Relaxed crystal structures

Mg8V5O16 (C2/m), relaxed in r2SCAN:
{"group": "C2/m", "cell": {"a": 10.198, "b": 5.936, "c": 9.684, "beta": 100.14}, "sites": [["V", "2b", 0, 0.5, 0], ["V", "4e", 0.25, 0.25, 0], ["V", "4i", 0.3659, 0, 0.254], ["Mg", "8j", 0.1136, 0.2364, 0.25], ["Mg", "4i", 0.2469, 0, 0.5151], ["Mg", "4h", 0, 0.2381, 0.5], ["O", "4i", 0.1896, 0, 0.1235], ["O", "4i", 0.6741, 0, 0.1175], ["O", "8j", 0.9303, 0.2817, 0.1239], ["O", "4i", 0.0716, 0, 0.3841], ["O", "4i", 0.5575, 0, 0.3704], ["O", "8j", 0.3095, 0.2281, 0.3732]]}

V7(PO4)6 (P-1), relaxed in r2SCAN:
{"group": "P-1", "cell": {"a": 6.373, "b": 8.035, "c": 9.246, "alpha": 105.44, "beta": 108.44, "gamma": 101.53}, "sites": [["V", "1a", 0, 0, 0], ["V", "2i", 0.0418, 0.7129, 0.5172], ["V", "2i", 0.2824, 0.8109, 0.2828], ["V", "2i", 0.3968, 0.4623, 0.1122], ["P", "2i", 0.0838, 0.5909, 0.8334], ["P", "2i", 0.2223, 0.1349, 0.7695], ["P", "2i", 0.3991, 0.2389, 0.3743], ["O", "2i", 0.0107, 0.1782, 0.6641], ["O", "2i", 0.0549, 0.5457, 0.6528], ["O", "2i", 0.1095, 0.7834, 0.9239], ["O", "2i", 0.1306, 0.5382, 0.164], ["O", "2i", 0.2033, 0.9374, 0.7025], ["O", "2i", 0.2249, 0.1844, 0.9446], ["O", "2i", 0.2463, 0.275, 0.4688], ["O", "2i", 0.2758, 0.0465, 0.238], ["O", "2i", 0.299, 0.5378, 0.9138], ["O", "2i", 0.3676, 0.7623, 0.5003], ["O", "2i", 0.4483, 0.2526, 0.7728], ["O", "2i", 0.4545, 0.3775, 0.2991]]}

Gd2O2Te (I4/mmm), relaxed in r2SCAN:
{"group": "I4/mmm", "cell": {"a": 3.963, "c": 12.617}, "sites": [["Gd", "4e", 0, 0, 0.3388], ["O", "4d", 0, 0.5, 0.25], ["Te", "2a", 0, 0, 0]]}

Tb2O2Te (I4/mmm), relaxed in r2SCAN:
{"group": "I4/mmm", "cell": {"a": 3.932, "c": 12.508}, "sites": [["Tb", "4e", 0, 0, 0.3377], ["O", "4d", 0, 0.5, 0.25], ["Te", "2a", 0, 0, 0]]}

MnV2O5 (Cmcm), relaxed in r2SCAN:
{"group": "Cmcm", "cell": {"a": 3.776, "b": 9.506, "c": 10.032}, "sites": [["Mn", "4c", 0, 0.1837, 0.25], ["V", "8f", 0, 0.1404, 0.5694], ["O", "4c", 0, 0.7772, 0.25], ["O", "8f", 0, 0.0371, 0.1128], ["O", "8f", 0, 0.3058, 0.0622]]}

MnV2O5 (Cmcm), relaxed in r2SCAN:
{"group": "Cmcm", "cell": {"a": 3.644, "b": 10.203, "c": 11.201}, "sites": [["Mn", "4c", 0, 0.8981, 0.25], ["V", "8f", 0, 0.202, 0.0969], ["O", "8f", 0, 0.0456, 0.1274], ["O", "8f", 0, 0.2337, 0.5759], ["O", "4c", 0, 0.2984, 0.25]]}
